Relaxed surfaces of CdAlBiTe (R3m)

Miller indices refer to the conventional cell with roughly a = 4.6 Å, c = 22.8 Å. A slab's termination, or an adsorbate's site, needn't be the most stable one. Unless it was free, the lattice is the bulk crystal's, which may come from another functional.

A (11-20) slab with H added as an adsorbate (Al4Bi4Cd4HTe4, net moment 1 μB), relaxed in r2SCAN with the first 8 atoms held:
17
Lattice="7.8758 0 0 2.6253 7.4986 0 0 0 21.2807" pbc="T T F"
Bi 7.942 2.973 5.677
Te 5.192 6.305 5.735
Cd 0.239 0.267 6.556
Al 5.558 3.878 6.625
Al 9.014 3.651 8.119
Cd 6.445 7.378 8.051
Bi 3.779 2.757 8.347
Te 9.084 6.325 8.347
Bi 7.821 2.78 10.492
Al 5.222 3.664 10.527
Te 5.141 6.324 10.46
Cd 10.328 7.388 10.744
Cd 4.278 0.007 12.315
Bi 3.671 2.763 12.629
Al 8.928 3.774 12.834
Te 9.264 6.389 13.181
H 4.611 3.25 14.068
